Relaxed point defects in AlSiCN (Pmc21)

Each is one defect in a periodic cell, named by the atoms that it adds and removes. Nearby atoms may have rearranged, and its site needn't be the most stable one. Unless it was free, the lattice is the bulk crystal's, which may come from another functional.

One N vacancy (Al16C16N15Si16, charge +3), relaxed in r2SCAN+rVV10:
63
Lattice="-6.1807 5.3918 4.9738 -6.1807 5.3918 -4.9738 -6.1807 -5.3918 4.9738" pbc="T T T"
N -7.736 4.572 -3.15
Al -6.185 3.622 -2.531
Si -7.74 6.243 -2.476
N -10.817 0.795 -0.664
N -7.731 0.806 -0.656
N -1.543 0.806 -0.657
N -10.817 6.216 -0.718
N -7.728 6.192 -0.655
N -4.637 0.854 -0.607
C -6.186 3.692 -0.557
C -9.266 3.693 -0.494
Si -10.817 4.523 -0.356
Al -9.274 7.168 -0.06
Al -9.288 1.757 -0.031
Al -6.225 1.811 0.008
Al -3.049 1.811 0.007
Si -7.698 4.53 0.003
N -10.817 -0.817 1.827
N -7.718 -0.818 1.824
N -4.637 -0.797 1.808
N -13.942 4.581 1.825
N -7.693 4.581 1.824
C -12.366 1.647 1.94
C -9.27 1.648 1.941
C -12.363 7.022 1.931
C -9.272 7.021 1.93
C -6.196 1.704 1.96
C -3.078 1.704 1.96
Al -9.269 -1.769 2.443
Al -6.184 -1.79 2.417
Al -3.09 -1.79 2.417
Si -4.637 0.909 2.427
Si -10.818 0.855 2.504
Si -7.715 0.852 2.499
Al -12.609 3.457 2.519
Al -9.026 3.457 2.52
Al -6.139 3.611 2.471
Si -13.929 6.25 2.511
Si -7.706 6.249 2.511
Si -10.818 6.573 2.652
N -10.817 0.8 4.318
N -7.727 0.801 4.319
C -9.268 -1.699 4.417
C -12.357 3.712 4.419
C -9.278 3.712 4.42
C -6.188 -1.699 4.48
C -15.451 3.692 4.451
C -6.183 3.691 4.451
Al -6.167 -3.636 4.942
Al -6.181 1.776 4.915
Si -10.817 4.53 4.949
Si -10.817 -0.885 4.964
Si -7.756 -0.862 4.977
Al -12.354 1.768 4.95
Al -9.281 1.768 4.951
Si -16.998 4.509 4.979
Si -13.923 4.527 4.976
Si -7.712 4.526 4.976
N -10.817 -0.797 6.789
C -12.367 1.698 6.93
C -9.269 1.698 6.931
Al -9.316 -1.781 7.445
Si -10.818 0.875 7.464

One N vacancy (Al16C16N15Si16, charge -3), loosely relaxed in r2SCAN+rVV10:
63
Lattice="-6.1807 5.3918 4.9738 -6.1807 5.3918 -4.9738 -6.1807 -5.3918 4.9738" pbc="T T T"
N -7.728 4.576 -3.153
Al -6.185 3.599 -2.509
Si -7.738 6.258 -2.483
N -10.817 0.806 -0.656
N -7.727 0.8 -0.665
N -1.546 0.799 -0.666
N -10.816 6.234 -0.74
N -7.742 6.196 -0.655
C -9.253 3.681 -0.608
N -4.637 0.89 -0.543
C -6.184 3.724 -0.525
Al -9.269 1.806 -0.011
Al -6.185 1.805 -0.025
Al -3.088 1.805 -0.025
Si -7.762 4.505 -0.001
Al -12.33 7.157 -0.017
Al -9.303 7.161 -0.015
Si -10.814 4.505 0.117
N -10.817 -0.812 1.828
N -7.727 -0.803 1.823
N -4.638 -0.798 1.794
N -13.813 4.568 1.825
N -7.822 4.575 1.822
C -6.201 1.705 1.942
C -3.074 1.7 1.941
C -12.393 1.646 1.953
C -9.249 1.664 1.956
C -12.359 7.097 1.963
C -9.254 7.123 1.964
Al -6.177 -1.796 2.41
Al -3.1 -1.801 2.408
Al -12.093 3.611 2.439
Al -9.577 3.65 2.43
Al -9.263 -1.78 2.469
Si -10.818 0.898 2.474
Si -7.722 0.879 2.49
Si -4.638 0.886 2.454
Al -15.395 3.597 2.454
Al -6.245 3.6 2.456
Si -10.795 6.103 2.487
Si -13.876 6.253 2.482
Si -7.751 6.259 2.481
N -10.819 0.811 4.308
N -7.714 0.806 4.319
C -6.2 -1.706 4.37
C -15.457 3.697 4.433
C -6.18 3.695 4.436
C -9.27 -1.666 4.452
C -12.385 3.682 4.471
C -9.257 3.683 4.468
Al -12.376 1.785 4.934
Al -9.261 1.786 4.93
Si -10.819 4.545 4.895
Al -6.185 -3.587 4.96
Si -10.818 -0.87 4.983
Si -7.692 -0.885 4.973
Si -16.998 4.509 4.976
Si -13.908 4.503 4.979
Si -7.731 4.501 4.976
N -10.818 -0.829 6.812
C -12.356 1.649 6.912
C -9.271 1.645 6.91
Si -10.815 0.855 7.462

One N vacancy (Al16C16N15Si16, charge +2, atomic moments summing to 0.4 μB), loosely relaxed in r2SCAN+rVV10:
63
Lattice="-6.1807 5.3918 4.9738 -6.1807 5.3918 -4.9738 -6.1807 -5.3918 4.9738" pbc="T T T"
N -7.733 4.577 -3.148
Al -6.18 3.61 -2.527
Si -7.732 6.255 -2.48
N -10.818 0.796 -0.664
N -7.73 0.805 -0.657
N -1.544 0.804 -0.658
N -10.817 6.208 -0.693
N -7.725 6.194 -0.658
N -4.637 0.832 -0.619
C -6.183 3.691 -0.551
C -9.262 3.691 -0.505
Si -10.817 4.519 -0.23
Al -9.27 7.171 -0.05
Al -9.282 1.76 -0.029
Al -6.207 1.8 -0.007
Al -3.067 1.8 -0.007
Si -7.701 4.526 0.002
N -10.817 -0.817 1.826
N -7.721 -0.814 1.825
N -4.637 -0.803 1.818
N -13.924 4.583 1.822
N -7.711 4.583 1.822
C -12.36 1.668 1.946
C -9.275 1.668 1.946
C -12.366 7.038 1.937
C -9.27 7.038 1.937
C -6.19 1.695 1.957
C -3.084 1.695 1.958
Al -9.274 -1.781 2.447
Al -6.182 -1.785 2.432
Al -3.091 -1.785 2.432
Si -4.637 0.892 2.447
Si -10.818 0.858 2.499
Si -7.722 0.864 2.494
Al -12.477 3.536 2.475
Al -9.158 3.536 2.476
Al -6.161 3.604 2.466
Si -13.923 6.254 2.503
Si -7.711 6.254 2.503
Si -10.818 6.423 2.592
N -10.817 0.8 4.318
N -7.729 0.802 4.316
C -9.27 -1.701 4.423
C -15.451 3.693 4.447
C -12.356 3.71 4.423
C -9.278 3.71 4.424
C -6.183 3.693 4.447
C -6.192 -1.701 4.469
Al -6.173 -3.632 4.944
Al -12.357 1.778 4.941
Al -9.278 1.778 4.941
Al -6.185 1.779 4.924
Si -10.818 -0.885 4.968
Si -7.753 -0.866 4.976
Si -16.998 4.507 4.977
Si -13.916 4.521 4.973
Si -10.817 4.523 4.964
Si -7.719 4.52 4.973
N -10.818 -0.801 6.794
C -12.367 1.699 6.928
C -9.269 1.699 6.928
Al -9.293 -1.788 7.439
Si -10.817 0.876 7.462

One N vacancy (Al16C16N15Si16, charge -2, atomic moments summing to 0.4 μB), loosely relaxed in r2SCAN+rVV10:
63
Lattice="-6.1807 5.3918 4.9738 -6.1807 5.3918 -4.9738 -6.1807 -5.3918 4.9738" pbc="T T T"
N -7.713 4.591 -3.158
Al -6.176 3.593 -2.513
Si -7.722 6.273 -2.484
N -10.817 0.801 -0.663
N -7.727 0.8 -0.665
N -1.546 0.8 -0.666
N -10.817 6.197 -0.709
N -7.735 6.192 -0.658
C -9.24 3.669 -0.624
N -4.637 0.895 -0.515
C -6.182 3.714 -0.53
Al -9.267 1.797 -0.026
Al -6.194 1.809 -0.005
Al -3.079 1.808 -0.005
Si -10.814 4.461 0.035
Si -7.751 4.501 -0.009
Al -12.334 7.149 -0.016
Al -9.3 7.15 -0.016
N -10.817 -0.806 1.825
N -7.741 -0.799 1.816
N -4.637 -0.803 1.804
N -13.831 4.571 1.821
N -7.804 4.574 1.82
C -12.37 1.694 1.952
C -9.267 1.698 1.953
C -6.199 1.698 1.958
C -3.075 1.697 1.958
C -12.347 7.072 1.967
C -9.284 7.078 1.967
Al -6.186 -1.795 2.401
Al -3.087 -1.797 2.398
Al -12.138 3.673 2.437
Al -9.509 3.685 2.433
Al -9.277 -1.796 2.462
Si -10.818 0.895 2.476
Si -7.733 0.884 2.49
Si -4.637 0.874 2.469
Al -15.406 3.598 2.458
Al -6.232 3.599 2.458
Si -13.886 6.254 2.482
Si -7.748 6.256 2.481
Si -10.813 6.123 2.583
N -10.818 0.807 4.305
N -7.719 0.801 4.316
C -9.272 -1.677 4.445
C -6.212 -1.721 4.354
C -15.455 3.689 4.438
C -6.181 3.688 4.439
C -12.373 3.694 4.463
C -9.263 3.694 4.462
Al -6.187 -3.596 4.947
Al -12.37 1.785 4.927
Al -9.265 1.786 4.925
Si -10.818 4.55 4.93
Si -10.817 -0.873 4.98
Si -7.702 -0.89 4.965
Si -16.998 4.508 4.973
Si -13.91 4.507 4.974
Si -7.726 4.507 4.973
N -10.818 -0.825 6.81
C -12.364 1.657 6.904
C -9.269 1.655 6.903
Si -10.817 0.862 7.455

One C vacancy (Al16C15N16Si16, charge +4), loosely relaxed in r2SCAN+rVV10:
63
Lattice="-6.1807 5.3918 4.9738 -6.1807 5.3918 -4.9738 -6.1807 -5.3918 4.9738" pbc="T T T"
N -7.702 4.614 -3.143
Al -6.181 3.591 -2.492
Si -8.089 6.06 -2.326
N -10.789 0.79 -0.673
N -7.724 0.802 -0.655
N -4.637 0.802 -0.655
N -1.572 0.79 -0.673
N -10.818 6.195 -0.666
N -7.72 6.193 -0.646
C -9.27 3.703 -0.547
C -6.181 3.687 -0.531
Al -9.271 1.784 -0.055
Al -3.091 1.784 -0.056
Al -6.181 1.781 -0.03
Si -10.791 4.529 0.016
Si -7.715 4.458 0.028
Al -9.312 7.205 -0.003
N -10.84 -0.778 1.832
N -7.721 -0.792 1.819
N -4.641 -0.793 1.819
N -13.948 4.621 1.83
N -10.775 4.622 1.83
N -7.726 4.569 1.828
C -9.262 1.725 1.934
C -6.181 1.715 1.946
C -3.101 1.725 1.933
C -9.271 7.082 1.946
C -12.362 7.086 1.958
Al -9.23 -1.825 2.448
Al -3.132 -1.825 2.449
Al -6.181 -1.724 2.444
Si -7.682 0.88 2.501
Si -4.679 0.88 2.5
Al -15.456 3.625 2.492
Al -9.267 3.626 2.492
Al -6.181 3.605 2.481
Al -12.361 3.921 2.465
Si -7.775 6.221 2.464
Si -13.91 6.306 2.507
Si -10.813 6.307 2.507
Si -10.455 0.669 2.649
Al -6.181 -3.604 4.307
N -10.822 0.801 4.33
N -7.724 0.803 4.308
C -9.273 -1.688 4.426
C -12.362 3.659 4.397
C -6.181 -1.698 4.53
C -15.463 3.7 4.458
C -9.26 3.7 4.458
C -6.181 3.704 4.459
Si -10.828 -0.933 5.002
Si -7.751 -0.863 4.99
Al -12.362 1.791 4.994
Al -9.23 1.814 4.972
Al -6.181 1.792 4.954
Si -17.005 4.52 4.962
Si -13.927 4.519 4.963
Si -10.796 4.519 4.964
Si -7.717 4.52 4.961
N -10.817 -0.823 6.802
C -9.271 1.69 6.92
C -12.361 1.7 7.029
Si -10.767 0.829 7.438

One C vacancy (Al16C15N16Si16, charge -4), loosely relaxed in r2SCAN+rVV10:
63
Lattice="-6.1807 5.3918 4.9738 -6.1807 5.3918 -4.9738 -6.1807 -5.3918 4.9738" pbc="T T T"
N -7.745 4.535 -3.19
Al -6.18 3.699 -2.525
N -10.814 0.782 -0.693
N -7.736 0.82 -0.656
N -4.626 0.82 -0.656
N -1.546 0.784 -0.691
N -10.831 6.198 -0.646
N -7.766 6.186 -0.571
C -9.285 3.688 -0.524
C -6.18 3.707 -0.524
Al -9.316 1.773 0.011
Al -6.181 1.79 -0.034
Al -3.046 1.773 0.011
Si -10.832 4.509 0.021
Si -7.741 4.538 0.004
Al -9.257 7.17 -0.034
Al -12.362 1.788 0.224
N -10.795 -0.865 1.781
N -7.721 -0.826 1.837
N -4.641 -0.825 1.837
N -13.904 4.635 1.82
N -10.822 4.633 1.822
N -7.741 4.557 1.837
C -6.182 1.666 1.946
C -9.258 1.643 1.97
C -3.105 1.643 1.969
C -12.362 7.122 1.972
C -9.268 7.1 1.959
Al -6.181 -1.827 2.447
Si -13.599 1.134 2.372
Si -11.126 1.138 2.371
Al -12.361 3.372 2.447
Al -15.391 3.558 2.441
Al -9.331 3.558 2.441
Al -6.18 3.589 2.438
Al -9.294 -1.764 2.462
Al -3.067 -1.761 2.463
Si -7.736 0.858 2.494
Si -4.627 0.859 2.494
Si -13.909 6.284 2.487
Si -10.816 6.283 2.487
Si -7.72 6.259 2.48
N -7.713 0.806 4.327
C -9.257 -1.704 4.449
C -6.181 -1.691 4.414
N -10.776 0.795 4.401
C -15.436 3.694 4.418
C -9.286 3.696 4.419
C -6.181 3.684 4.405
C -12.361 3.744 4.468
Al -12.361 1.765 4.824
Al -9.286 1.779 4.94
Si -10.801 -0.853 4.976
Si -7.712 -0.883 4.995
Al -6.182 1.795 4.965
Si -16.993 4.506 4.979
Si -13.901 4.518 4.975
Si -10.822 4.519 4.975
Si -7.728 4.507 4.98
N -10.801 -0.834 6.81
C -12.362 1.67 6.88
C -9.275 1.712 6.933
Si -10.822 0.867 7.453

One C vacancy (Al16C15N16Si16, charge +2), loosely relaxed in r2SCAN+rVV10:
63
Lattice="-6.1807 5.3918 4.9738 -6.1807 5.3918 -4.9738 -6.1807 -5.3918 4.9738" pbc="T T T"
N -7.693 4.615 -3.14
Al -6.181 3.588 -2.504
Si -7.753 6.239 -2.427
N -10.788 0.791 -0.661
N -7.725 0.8 -0.653
N -4.637 0.801 -0.652
N -1.574 0.79 -0.66
N -10.814 6.191 -0.657
N -7.704 6.201 -0.635
C -9.268 3.7 -0.544
C -6.18 3.688 -0.532
Al -9.267 1.792 -0.029
Al -6.181 1.78 -0.025
Al -3.095 1.792 -0.029
Si -10.795 4.519 0.016
Si -7.72 4.49 0.004
Al -9.283 7.183 -0.028
N -10.85 -0.775 1.833
N -7.73 -0.798 1.825
N -4.632 -0.798 1.825
N -13.915 4.58 1.837
N -10.809 4.58 1.837
N -7.727 4.579 1.824
C -9.282 7.083 1.946
C -9.3 1.715 1.954
C -6.181 1.699 1.954
C -3.061 1.714 1.953
C -12.361 7.079 1.953
Al -12.362 3.667 2.447
Al -9.275 -1.785 2.451
Al -3.088 -1.785 2.452
Al -6.181 -1.722 2.453
Si -10.79 0.848 2.547
Si -7.728 0.874 2.503
Si -4.633 0.874 2.504
Al -9.267 3.615 2.48
Al -6.181 3.605 2.466
Si -7.776 6.234 2.473
Si -13.899 6.273 2.501
Si -10.824 6.272 2.501
N -10.838 0.811 4.338
N -7.728 0.799 4.316
Al -6.181 -3.602 4.393
C -9.275 -1.692 4.429
C -12.362 3.665 4.425
C -6.18 3.701 4.443
C -6.181 -1.686 4.496
C -15.461 3.698 4.455
C -9.262 3.699 4.457
Al -9.259 1.791 4.947
Al -6.181 1.786 4.946
Si -10.822 -0.901 4.978
Si -7.749 -0.872 4.989
Al -12.362 1.79 5.021
Si -17.005 4.511 4.98
Si -13.919 4.515 4.97
Si -10.805 4.514 4.97
Si -7.717 4.511 4.98
N -10.816 -0.812 6.798
C -9.261 1.691 6.92
C -12.363 1.704 7.046
Si -10.768 0.843 7.447
Al -9.277 -1.777 7.453

One C vacancy (Al16C15N16Si16, charge -2), loosely relaxed in r2SCAN+rVV10:
63
Lattice="-6.1807 5.3918 4.9738 -6.1807 5.3918 -4.9738 -6.1807 -5.3918 4.9738" pbc="T T T"
N -7.684 4.696 -3.147
Al -6.181 3.673 -2.502
Si -7.71 6.475 -2.449
N -10.821 0.818 -0.682
N -7.719 0.79 -0.663
N -4.643 0.79 -0.663
N -1.539 0.819 -0.682
N -10.83 6.198 -0.65
N -7.802 6.173 -0.575
C -9.281 3.686 -0.541
C -6.18 3.71 -0.515
Al -9.279 1.779 -0.016
Al -6.181 1.782 -0.032
Al -3.083 1.779 -0.017
Al -12.362 1.857 0.025
Si -10.829 4.506 0.009
Si -7.751 4.513 0.021
Al -9.297 7.177 0
N -7.723 -0.82 1.805
N -4.638 -0.821 1.804
N -10.857 -0.698 1.828
N -13.894 4.555 1.817
N -10.826 4.558 1.814
N -7.732 4.578 1.844
C -9.187 1.687 1.955
C -6.182 1.687 1.952
C -3.178 1.685 1.954
C -12.361 7.111 1.965
C -9.295 7.101 1.973
Al -6.181 -1.812 2.41
Al -12.368 3.11 2.366
Al -9.3 -1.745 2.452
Al -3.06 -1.745 2.452
Si -7.7 0.856 2.495
Si -4.665 0.856 2.494
Si -10.835 1.079 2.525
Al -9.285 3.592 2.462
Al -6.181 3.602 2.465
Si -13.886 6.232 2.485
Si -10.835 6.232 2.484
Si -7.725 6.278 2.474
N -7.712 0.806 4.325
C -9.261 -1.705 4.433
C -6.18 -1.645 4.353
N -10.74 0.78 4.399
C -12.361 3.662 4.39
C -6.18 3.705 4.445
C -15.469 3.702 4.45
C -9.253 3.702 4.451
Al -12.361 1.733 4.847
Si -13.895 4.489 4.949
Si -10.828 4.489 4.948
Si -10.79 -0.879 4.996
Si -7.713 -0.886 4.982
Al -9.246 1.785 4.974
Al -6.181 1.793 4.959
Si -17.008 4.554 4.984
Si -7.714 4.555 4.983
N -10.81 -0.813 6.819
C -12.362 1.675 6.873
C -9.248 1.707 6.948
Al -9.258 -1.802 7.435
Si -10.818 0.887 7.448

One C vacancy (Al16C15N16Si16, charge +3, atomic moments summing to 0.4 μB), loosely relaxed in r2SCAN+rVV10:
63
Lattice="-6.1807 5.3918 4.9738 -6.1807 5.3918 -4.9738 -6.1807 -5.3918 4.9738" pbc="T T T"
N -7.701 4.614 -3.143
Al -6.181 3.59 -2.499
Si -7.916 6.164 -2.384
N -10.787 0.79 -0.665
N -7.723 0.799 -0.653
N -4.639 0.799 -0.653
N -1.575 0.79 -0.665
N -10.818 6.193 -0.661
N -7.715 6.196 -0.637
C -9.27 3.699 -0.542
C -6.181 3.689 -0.533
Al -9.265 1.788 -0.044
Al -6.181 1.781 -0.028
Al -3.097 1.788 -0.044
Si -10.791 4.526 0.017
Si -7.719 4.474 0.014
Al -9.3 7.192 -0.015
N -10.842 -0.778 1.83
N -7.725 -0.796 1.823
N -4.637 -0.797 1.823
N -13.93 4.601 1.835
N -10.793 4.602 1.835
N -7.725 4.578 1.824
C -9.27 1.724 1.941
C -3.092 1.724 1.941
C -9.278 7.084 1.947
C -6.181 1.707 1.951
C -12.362 7.086 1.955
Al -6.181 -1.727 2.449
Al -12.361 3.774 2.448
Al -9.254 -1.8 2.453
Al -3.108 -1.8 2.453
Si -7.705 0.873 2.505
Si -4.657 0.873 2.505
Al -9.263 3.625 2.482
Al -6.181 3.606 2.471
Si -7.775 6.231 2.471
Si -13.901 6.289 2.505
Si -10.822 6.289 2.505
Si -10.627 0.772 2.59
Al -6.181 -3.604 4.349
N -10.827 0.804 4.337
N -7.724 0.801 4.313
C -9.272 -1.693 4.431
C -12.362 3.656 4.416
C -6.181 3.703 4.449
C -6.181 -1.691 4.516
C -15.46 3.697 4.456
C -9.263 3.698 4.456
Si -10.823 -0.917 4.988
Si -7.752 -0.866 4.991
Al -12.361 1.785 5.012
Al -9.243 1.8 4.959
Al -6.181 1.791 4.951
Si -17.005 4.514 4.969
Si -13.922 4.516 4.967
Si -10.801 4.516 4.967
Si -7.718 4.514 4.969
N -10.818 -0.814 6.798
C -9.265 1.691 6.921
C -12.362 1.701 7.039
Si -10.767 0.839 7.444
Al -9.28 -1.767 7.456

One C vacancy (Al16C15N16Si16, charge -3, atomic moments summing to 0.4 μB), loosely relaxed in r2SCAN+rVV10:
63
Lattice="-6.1807 5.3918 4.9738 -6.1807 5.3918 -4.9738 -6.1807 -5.3918 4.9738" pbc="T T T"
N -7.728 4.592 -3.168
Si -7.553 6.522 -2.6
Al -6.181 3.677 -2.523
N -10.807 0.785 -0.699
N -7.733 0.815 -0.658
N -4.629 0.815 -0.658
N -1.555 0.785 -0.699
N -10.833 6.186 -0.646
N -7.751 6.191 -0.623
C -9.281 3.691 -0.531
C -6.181 3.702 -0.529
Al -9.298 1.779 -0.009
Al -6.181 1.787 -0.031
Al -3.063 1.779 -0.009
Si -10.83 4.496 0.027
Si -7.736 4.534 -0.008
Al -9.26 7.166 -0.04
Al -12.362 1.723 0.194
N -10.815 -0.799 1.806
N -7.721 -0.823 1.846
N -4.641 -0.823 1.846
N -13.897 4.604 1.832
N -10.827 4.603 1.832
N -7.736 4.571 1.825
C -9.274 7.096 1.949
C -9.22 1.671 1.957
C -6.181 1.673 1.95
C -3.142 1.67 1.957
C -12.362 7.114 1.967
Si -10.989 1.129 2.375
Al -6.181 3.597 2.441
Al -9.297 -1.76 2.458
Al -6.181 -1.833 2.463
Al -3.065 -1.759 2.458
Si -7.72 0.859 2.498
Si -4.642 0.859 2.498
Al -12.362 3.354 2.489
Al -9.306 3.578 2.452
Si -13.904 6.268 2.487
Si -10.82 6.268 2.487
Si -7.722 6.264 2.474
N -7.71 0.794 4.328
C -9.261 -1.701 4.443
N -10.791 0.798 4.351
C -15.443 3.696 4.436
C -9.28 3.696 4.436
C -6.181 3.689 4.417
C -6.181 -1.731 4.453
C -12.361 3.744 4.479
Al -12.362 1.78 4.843
Al -9.283 1.774 4.934
Si -10.805 -0.859 4.966
Si -7.713 -0.896 5.001
Al -6.181 1.79 4.962
Si -16.997 4.518 4.981
Si -13.9 4.52 4.985
Si -10.823 4.52 4.985
Si -7.726 4.518 4.981
N -10.806 -0.821 6.799
C -12.362 1.672 6.877
C -9.269 1.705 6.924
Al -9.236 -1.814 7.426
Si -10.821 0.872 7.448

One C vacancy (Al16C15N16Si16, charge -5, atomic moments summing to 0.3 μB), loosely relaxed in r2SCAN+rVV10:
63
Lattice="-6.1807 5.3918 4.9738 -6.1807 5.3918 -4.9738 -6.1807 -5.3918 4.9738" pbc="T T T"
N -7.739 4.466 -3.216
Al -6.181 3.698 -2.529
N -7.746 0.822 -0.656
N -4.615 0.822 -0.656
N -10.831 6.192 -0.641
C -9.286 3.681 -0.528
C -6.181 3.699 -0.525
N -7.768 6.178 -0.54
Al -9.35 1.767 0.017
Al -6.181 1.784 -0.039
Al -3.011 1.767 0.017
Si -10.832 4.496 0.019
Si -7.743 4.531 0.004
Al -9.249 7.165 -0.03
Al -12.362 1.794 0.219
N -10.804 -0.924 1.757
N -7.729 -0.825 1.845
N -4.633 -0.825 1.844
N -7.747 4.537 1.833
N -13.902 4.652 1.812
N -10.821 4.652 1.812
C -6.181 1.654 1.939
C -9.238 1.656 1.969
C -3.124 1.656 1.969
C -12.362 7.116 1.978
C -9.262 7.095 1.963
Si -13.611 1.32 2.347
Si -11.112 1.318 2.347
Al -6.181 -1.832 2.441
Al -6.181 3.574 2.429
Al -9.305 -1.768 2.46
Al -3.057 -1.767 2.46
Si -7.735 0.861 2.5
Si -4.627 0.861 2.5
Al -12.362 3.425 2.494
Al -15.363 3.55 2.459
Al -9.361 3.55 2.459
Si -7.716 6.242 2.47
Si -13.913 6.29 2.488
Si -10.811 6.29 2.488
N -7.712 0.801 4.333
N -17.004 6.148 4.265
N -7.719 6.147 4.265
C -9.255 -1.711 4.445
C -6.181 -1.691 4.402
N -10.775 0.786 4.434
C -15.433 3.691 4.423
C -9.29 3.691 4.423
C -6.18 3.663 4.385
C -12.361 3.764 4.497
Al -12.362 1.765 4.8
Al -9.294 1.773 4.944
Si -10.799 -0.861 4.978
Si -7.711 -0.895 4.993
Al -6.181 1.787 4.971
Si -17 4.483 4.982
Si -13.91 4.525 4.986
Si -10.813 4.524 4.986
Si -7.723 4.482 4.982
N -10.796 -0.854 6.808
C -12.362 1.665 6.873
C -9.281 1.704 6.937
Si -10.827 0.85 7.443

One C vacancy (Al16C15N16Si16, charge +1, atomic moments summing to 0.5 μB), loosely relaxed in r2SCAN+rVV10:
63
Lattice="-6.1807 5.3918 4.9738 -6.1807 5.3918 -4.9738 -6.1807 -5.3918 4.9738" pbc="T T T"
N -7.7 4.657 -3.139
Al -6.181 3.631 -2.505
Si -7.788 6.35 -2.459
N -10.781 0.799 -0.656
N -7.715 0.788 -0.657
N -4.647 0.788 -0.657
N -1.581 0.799 -0.655
N -10.825 6.185 -0.651
N -7.721 6.209 -0.634
C -9.269 3.7 -0.544
C -6.181 3.696 -0.528
Al -9.244 1.792 -0.023
Al -6.181 1.781 -0.025
Al -3.118 1.792 -0.023
Si -10.799 4.513 0.024
Si -7.726 4.507 -0.004
Al -9.289 7.178 -0.024
N -7.717 -0.812 1.826
N -4.644 -0.812 1.826
N -10.843 -0.734 1.834
N -13.898 4.557 1.839
N -10.825 4.558 1.838
N -7.728 4.589 1.825
C -9.205 1.712 1.949
C -3.157 1.712 1.949
C -6.181 1.696 1.956
C -12.362 7.098 1.958
C -9.293 7.083 1.954
Al -9.284 -1.769 2.449
Al -3.078 -1.77 2.449
Al -12.361 3.464 2.415
Al -6.181 -1.747 2.453
Si -7.7 0.867 2.501
Si -4.661 0.867 2.501
Si -10.754 0.958 2.515
Al -9.263 3.606 2.474
Al -6.181 3.605 2.462
Si -7.776 6.242 2.477
Si -13.884 6.251 2.497
Si -10.839 6.251 2.497
N -10.821 0.817 4.34
N -7.717 0.794 4.323
C -9.274 -1.692 4.43
C -12.362 3.644 4.42
C -6.181 3.71 4.445
Al -6.181 -3.607 4.456
C -6.181 -1.692 4.489
C -15.463 3.697 4.458
C -9.26 3.697 4.458
Si -10.817 -0.884 4.97
Si -7.743 -0.878 4.997
Al -12.362 1.774 5.008
Al -9.253 1.786 4.95
Al -6.181 1.792 4.954
Si -17.002 4.522 4.991
Si -13.906 4.499 4.965
Si -10.817 4.499 4.965
Si -7.721 4.522 4.991
N -10.815 -0.803 6.799
C -9.25 1.691 6.928
C -12.362 1.693 7.041
Al -9.279 -1.785 7.448
Si -10.767 0.85 7.451

One Si vacancy (Al16C16N16Si15, charge -4), relaxed in r2SCAN+rVV10:
63
Lattice="-6.1807 5.3918 4.9738 -6.1807 5.3918 -4.9738 -6.1807 -5.3918 4.9738" pbc="T T T"
N -7.73 4.592 -3.155
Al -6.202 3.605 -2.498
Si -7.731 6.268 -2.486
Al -9.288 3.61 -2.427
N -10.817 6.44 -0.767
N -10.817 0.784 -0.657
N -7.719 0.771 -0.666
N -1.553 0.771 -0.666
N -7.718 6.199 -0.662
N -4.636 0.844 -0.617
C -9.104 3.581 -0.562
C -6.134 3.738 -0.53
Al -6.201 1.815 -0.052
Al -3.072 1.815 -0.052
Al -9.264 1.809 -0.029
Si -7.738 4.473 -0.02
Al -12.32 7.123 -0.028
Al -9.314 7.123 -0.028
N -10.817 -0.816 1.831
N -7.723 -0.8 1.819
N -4.636 -0.792 1.823
N -13.932 4.591 1.834
N -7.702 4.591 1.835
C -6.207 1.704 1.907
C -3.066 1.704 1.908
C -12.357 1.668 1.959
C -9.277 1.669 1.959
C -12.368 7.088 1.973
C -9.266 7.089 1.974
N -10.818 4.586 2.079
Al -12.324 3.63 2.371
Al -9.311 3.631 2.372
Al -9.251 -1.786 2.476
Al -6.165 -1.782 2.546
Si -10.817 0.871 2.493
Si -7.722 0.877 2.487
Si -4.637 0.909 2.522
Al -6.193 3.593 2.474
Si -10.817 6.211 2.497
Si -13.916 6.263 2.494
Si -7.718 6.263 2.495
N -10.817 0.824 4.323
N -7.735 0.807 4.312
C -6.348 -1.81 4.412
C -9.318 -1.654 4.444
C -12.372 3.682 4.431
C -9.262 3.682 4.432
C -15.44 3.691 4.455
C -6.194 3.691 4.455
Al -6.189 -3.583 4.945
Al -12.374 1.794 4.941
Al -9.26 1.794 4.941
Si -10.817 -0.855 4.991
Si -7.715 -0.919 4.954
Si -16.997 4.494 4.974
Si -13.893 4.498 4.975
Si -10.817 4.521 4.958
Si -7.74 4.498 4.975
N -10.816 -0.814 6.824
C -12.35 1.681 6.911
C -9.285 1.681 6.911
Al -9.259 -1.799 7.448
Si -10.817 0.876 7.471
